Relaxed surfaces of Ti5C4O (R-3m)

Miller indices refer to the conventional cell with roughly a = 3.1 Å, c = 37.6 Å. A slab's termination, or an adsorbate's site, needn't be the most stable one. Unless it was free, the lattice is the bulk crystal's, which may come from another functional.

A (0001) slab (8 C, 2 O and 10 Ti atoms), relaxed in RPBE:
20
Lattice="3.086 0 0 0 5.3451 0 0 0 27.2926" pbc="T T F"
O 0 0.105 7.637
Ti 1.543 4.555 8.661
Ti 0 1.685 8.756
C 0 3.564 9.793
C 1.543 0.894 9.869
Ti 1.543 2.693 11.169
Ti 0 5.329 11.209
C 0 1.783 12.382
C 1.543 4.452 12.384
Ti 1.543 0.891 13.646
Ti 0 3.563 13.646
C 1.543 2.674 14.908
C 0 5.343 14.911
Ti 0 1.798 16.084
Ti 1.543 4.434 16.124
C 1.543 0.888 17.424
C 0 3.562 17.5
Ti 0 0.097 18.536
Ti 1.543 2.572 18.631
O 0 1.677 19.655

A (0001) slab with H added as an adsorbate (16 C, 1 H, 4 O and 20 Ti atoms), relaxed in RPBE with the first 30 atoms held:
41
Lattice="3.086 5.3451 0 -3.086 5.3451 0 0 0 27.2926" pbc="T T F"
O 0 0.105 6.387
O 0 5.45 6.387
Ti -1.543 4.555 7.411
Ti 1.543 4.555 7.411
Ti 0 1.685 7.506
Ti 0 7.03 7.506
C 0 3.564 8.543
C 0 8.909 8.543
C -1.543 6.239 8.619
C 1.543 6.239 8.619
Ti -1.543 2.693 9.919
Ti 1.543 2.693 9.919
Ti 0 5.329 9.959
Ti 0 10.674 9.959
C 0 1.783 11.132
C -1.543 4.452 11.134
C 1.543 4.452 11.134
C 0 7.129 11.132
Ti 0 3.563 12.396
Ti -1.543 6.236 12.396
Ti 1.543 6.236 12.396
Ti 0 8.908 12.396
C -1.543 2.674 13.658
C 1.543 2.674 13.658
C 0 5.343 13.661
C 0 10.688 13.661
Ti 0 1.798 14.834
Ti 0 7.143 14.834
Ti -1.543 4.434 14.874
Ti 1.543 4.434 14.874
C 0.004 3.563 16.226
C -1.543 6.231 16.172
C 1.543 6.231 16.168
C -0.004 8.908 16.226
Ti 0.019 0.086 17.303
Ti -0.019 5.431 17.303
Ti -1.543 7.903 17.386
Ti 1.543 7.949 17.367
H -1.543 4.482 18.28
O 0.018 1.708 18.394
O -0.018 7.054 18.394

A (0001) slab with OH added as an adsorbate (16 C, 1 H, 5 O and 20 Ti atoms), relaxed in RPBE with the first 30 atoms held:
42
Lattice="3.086 5.3451 0 -3.086 5.3451 0 0 0 27.2926" pbc="T T F"
O 0 0.105 6.387
O 0 5.45 6.387
Ti -1.543 4.555 7.411
Ti 1.543 4.555 7.411
Ti 0 1.685 7.506
Ti 0 7.03 7.506
C 0 3.564 8.543
C 0 8.909 8.543
C -1.543 6.239 8.619
C 1.543 6.239 8.619
Ti -1.543 2.693 9.919
Ti 1.543 2.693 9.919
Ti 0 5.329 9.959
Ti 0 10.674 9.959
C 0 1.783 11.132
C -1.543 4.452 11.134
C 1.543 4.452 11.134
C 0 7.129 11.132
Ti 0 3.563 12.396
Ti -1.543 6.236 12.396
Ti 1.543 6.236 12.396
Ti 0 8.908 12.396
C -1.543 2.674 13.658
C 1.543 2.674 13.658
C 0 5.343 13.661
C 0 10.688 13.661
Ti 0 1.798 14.834
Ti 0 7.143 14.834
Ti -1.543 4.434 14.874
Ti 1.543 4.434 14.874
C 0.002 3.566 16.219
C -1.543 6.231 16.17
C 1.543 6.23 16.179
C -0.001 8.912 16.219
Ti 0.026 0.079 17.313
Ti -0.025 5.424 17.313
Ti -1.543 7.914 17.366
Ti 1.542 7.935 17.374
O 0.021 1.726 18.399
O -0.021 7.072 18.399
O -1.543 4.483 18.566
H -1.545 4.609 19.527

A (1 0 -1 10) slab (16 C, 4 O and 20 Ti atoms), relaxed in RPBE:
40
Lattice="3.086 0 0 0 15.4251 0 0 0 21.4008" pbc="T T F"
C 1.543 1.582 7.363
O 1.543 4.67 7.449
C 1.543 7.684 7.41
C 1.543 10.805 7.375
C 1.543 13.896 7.375
Ti 0 2.96 7.534
Ti 0 9.323 7.537
Ti 0 12.349 7.516
Ti 0 15.382 7.512
Ti 0 6.33 7.583
Ti 1.543 1.493 9.643
C 0 3.08 9.578
O 0 6.176 9.584
Ti 1.543 7.848 9.607
C 0 9.275 9.625
Ti 1.543 10.844 9.623
C 0 12.356 9.601
Ti 1.543 13.883 9.624
C 0 15.42 9.597
Ti 1.543 4.499 9.674
Ti 0 9.382 11.727
Ti 0 -0.001 11.776
C 1.543 1.526 11.8
Ti 0 3.037 11.778
C 1.543 4.607 11.776
Ti 0 6.034 11.794
O 1.543 7.706 11.817
C 1.543 10.802 11.823
Ti 0 12.389 11.757
C 1.543 13.886 11.803
Ti 1.543 7.552 13.817
Ti 1.543 1.533 13.885
Ti 1.543 4.558 13.864
Ti 1.543 10.921 13.867
Ti 1.543 13.925 13.889
C 0 3.077 14.026
C 0 6.197 13.991
O 0 9.211 13.951
C 0 12.299 14.038
C 0 15.41 14.026

A (1 0 -1 10) slab with H added as an adsorbate (32 C, 1 H, 8 O and 40 Ti atoms), relaxed in RPBE with the first 40 atoms held:
81
Lattice="6.172 0 0 0 15.4251 0 0 0 21.4008" pbc="T T F"
C 1.543 1.582 6.113
C 4.629 1.582 6.113
C 1.543 10.805 6.125
C 4.629 10.805 6.125
C 1.543 13.896 6.125
C 4.629 13.896 6.125
O 1.543 4.67 6.199
O 4.629 4.67 6.199
C 1.543 7.684 6.16
C 4.629 7.684 6.16
Ti 0 2.96 6.284
Ti 3.086 2.96 6.284
Ti 0 6.33 6.333
Ti 3.086 6.33 6.333
Ti 0 9.323 6.287
Ti 3.086 9.323 6.287
Ti 0 12.349 6.266
Ti 3.086 12.349 6.266
Ti 0 15.382 6.262
Ti 3.086 15.382 6.262
C 0 3.08 8.328
C 3.086 3.08 8.328
O 0 6.176 8.334
O 3.086 6.176 8.334
C 0 15.42 8.347
C 3.086 15.42 8.347
Ti 1.543 1.493 8.393
Ti 4.629 1.493 8.393
Ti 1.543 4.499 8.424
Ti 4.629 4.499 8.424
Ti 1.543 7.848 8.357
Ti 4.629 7.848 8.357
C 0 9.275 8.375
C 3.086 9.275 8.375
Ti 1.543 10.844 8.373
Ti 4.629 10.844 8.373
C 0 12.356 8.351
C 3.086 12.356 8.351
Ti 1.543 13.883 8.374
Ti 4.629 13.883 8.374
Ti 0 0.002 10.532
Ti 0 3.049 10.527
Ti 3.086 3.056 10.516
C 1.542 4.613 10.524
C 4.629 4.613 10.524
Ti 0 6.039 10.536
Ti 3.086 6.042 10.535
Ti 0 9.376 10.476
Ti 3.086 9.372 10.474
Ti 0 12.376 10.502
Ti 3.086 12.368 10.495
Ti 3.086 15.423 10.525
C 1.54 1.526 10.558
C 4.632 1.526 10.558
O 1.542 7.711 10.566
O 4.63 7.711 10.566
C 1.543 10.798 10.569
C 4.629 10.798 10.569
C 1.539 13.887 10.562
C 4.633 13.887 10.562
Ti 1.572 1.568 12.622
Ti 4.6 1.568 12.622
Ti 1.54 4.574 12.608
Ti 4.632 4.574 12.608
Ti 1.545 7.555 12.565
Ti 4.626 7.555 12.565
Ti 1.537 10.901 12.608
Ti 4.635 10.901 12.608
Ti 1.58 13.884 12.62
Ti 4.592 13.884 12.62
C 0 6.202 12.739
C 3.086 6.2 12.743
O 0 9.217 12.706
O 3.086 9.21 12.708
C 0 3.091 12.772
C 3.086 3.08 12.775
C 0 12.282 12.788
C 3.086 12.296 12.784
C 0 15.409 12.843
C 3.086 15.404 12.766
H 0 0.052 13.966

A (1 0 -1 10) slab with OH added as an adsorbate (32 C, 1 H, 9 O and 40 Ti atoms), relaxed in RPBE with the first 40 atoms held:
82
Lattice="6.172 0 0 0 15.4251 0 0 0 21.4008" pbc="T T F"
C 1.543 1.582 6.113
C 4.629 1.582 6.113
C 1.543 10.805 6.125
C 4.629 10.805 6.125
C 1.543 13.896 6.125
C 4.629 13.896 6.125
O 1.543 4.67 6.199
O 4.629 4.67 6.199
C 1.543 7.684 6.16
C 4.629 7.684 6.16
Ti 0 2.96 6.284
Ti 3.086 2.96 6.284
Ti 0 6.33 6.333
Ti 3.086 6.33 6.333
Ti 0 9.323 6.287
Ti 3.086 9.323 6.287
Ti 0 12.349 6.266
Ti 3.086 12.349 6.266
Ti 0 15.382 6.262
Ti 3.086 15.382 6.262
C 0 3.08 8.328
C 3.086 3.08 8.328
O 0 6.176 8.334
O 3.086 6.176 8.334
C 0 15.42 8.347
C 3.086 15.42 8.347
Ti 1.543 1.493 8.393
Ti 4.629 1.493 8.393
Ti 1.543 4.499 8.424
Ti 4.629 4.499 8.424
Ti 1.543 7.848 8.357
Ti 4.629 7.848 8.357
C 0 9.275 8.375
C 3.086 9.275 8.375
Ti 1.543 10.844 8.373
Ti 4.629 10.844 8.373
C 0 12.356 8.351
C 3.086 12.356 8.351
Ti 1.543 13.883 8.374
Ti 4.629 13.883 8.374
C 4.629 1.523 10.549
Ti 0.003 3.037 10.527
Ti 3.084 3.036 10.527
C 1.544 4.607 10.534
C 4.63 4.627 10.533
O 1.541 7.696 10.516
Ti 0.018 9.362 10.485
Ti 3.066 9.36 10.485
Ti 0 12.382 10.507
Ti 3.086 12.381 10.507
Ti 0 15.421 10.526
Ti 3.086 15.421 10.526
C 1.543 1.523 10.55
Ti 0.015 6.047 10.583
Ti 3.075 6.044 10.581
O 4.626 7.696 10.571
C 1.543 10.797 10.57
C 4.629 10.786 10.568
C 1.543 13.881 10.552
C 4.629 13.881 10.552
Ti 1.544 1.524 12.634
Ti 4.63 1.525 12.633
Ti 4.629 4.538 12.628
Ti 1.546 4.555 12.618
Ti 4.622 7.547 12.569
O 3.089 9.196 12.644
O 6.16 9.203 12.636
Ti 1.544 10.906 12.619
Ti 4.632 10.905 12.607
Ti 1.543 13.915 12.637
Ti 4.629 13.914 12.636
C 0.002 6.187 12.743
C 3.087 6.182 12.731
C 3.09 3.07 12.78
C 6.169 3.07 12.78
C 0 12.287 12.781
C 3.086 12.287 12.781
C 0.001 15.401 12.775
C 3.086 15.401 12.775
Ti 1.535 7.565 13.068
O 1.544 7.899 14.887
H 1.289 7.273 15.579

A (1 0 -1 10) slab (32 C, 8 O and 40 Ti atoms), relaxed in RPBE with the first 40 atoms held:
80
Lattice="6.172 0 0 0 15.4251 0 0 0 21.4008" pbc="T T F"
C 1.543 1.582 6.113
C 4.629 1.582 6.113
C 1.543 10.805 6.125
C 4.629 10.805 6.125
C 1.543 13.896 6.125
C 4.629 13.896 6.125
O 1.543 4.67 6.199
O 4.629 4.67 6.199
C 1.543 7.684 6.16
C 4.629 7.684 6.16
Ti 0 2.96 6.284
Ti 3.086 2.96 6.284
Ti 0 6.33 6.333
Ti 3.086 6.33 6.333
Ti 0 9.323 6.287
Ti 3.086 9.323 6.287
Ti 0 12.349 6.266
Ti 3.086 12.349 6.266
Ti 0 15.382 6.262
Ti 3.086 15.382 6.262
C 0 3.08 8.328
C 3.086 3.08 8.328
O 0 6.176 8.334
O 3.086 6.176 8.334
C 0 15.42 8.347
C 3.086 15.42 8.347
Ti 1.543 1.493 8.393
Ti 4.629 1.493 8.393
Ti 1.543 4.499 8.424
Ti 4.629 4.499 8.424
Ti 1.543 7.848 8.357
Ti 4.629 7.848 8.357
C 0 9.275 8.375
C 3.086 9.275 8.375
Ti 1.543 10.844 8.373
Ti 4.629 10.844 8.373
C 0 12.356 8.351
C 3.086 12.356 8.351
Ti 1.543 13.883 8.374
Ti 4.629 13.883 8.374
Ti 0 -0.001 10.527
Ti 3.086 -0.001 10.527
Ti 0 3.037 10.528
Ti 3.086 3.037 10.528
C 1.543 4.608 10.526
C 4.629 4.607 10.526
Ti 0 6.034 10.541
Ti 3.086 6.034 10.541
Ti 0 9.383 10.478
Ti 3.087 9.383 10.478
Ti 0 12.39 10.508
Ti 3.086 12.39 10.508
C 1.543 1.526 10.55
C 4.629 1.526 10.55
O 1.543 7.706 10.568
O 4.629 7.707 10.566
C 1.543 10.801 10.574
C 4.629 10.802 10.574
C 1.543 13.887 10.554
C 4.629 13.886 10.554
Ti 1.543 1.532 12.636
Ti 4.629 1.532 12.636
Ti 1.543 4.557 12.614
Ti 4.629 4.557 12.613
Ti 1.541 7.552 12.567
Ti 4.627 7.551 12.566
Ti 1.542 10.923 12.618
Ti 4.628 10.921 12.617
Ti 1.543 13.925 12.639
Ti 4.629 13.925 12.639
C 0 6.198 12.74
C 3.085 6.198 12.74
O 0.002 9.211 12.701
O 3.091 9.211 12.701
C 0 3.077 12.776
C 3.086 3.077 12.776
C 0 12.3 12.788
C 3.086 12.3 12.788
C 0 15.411 12.778
C 3.086 15.411 12.777
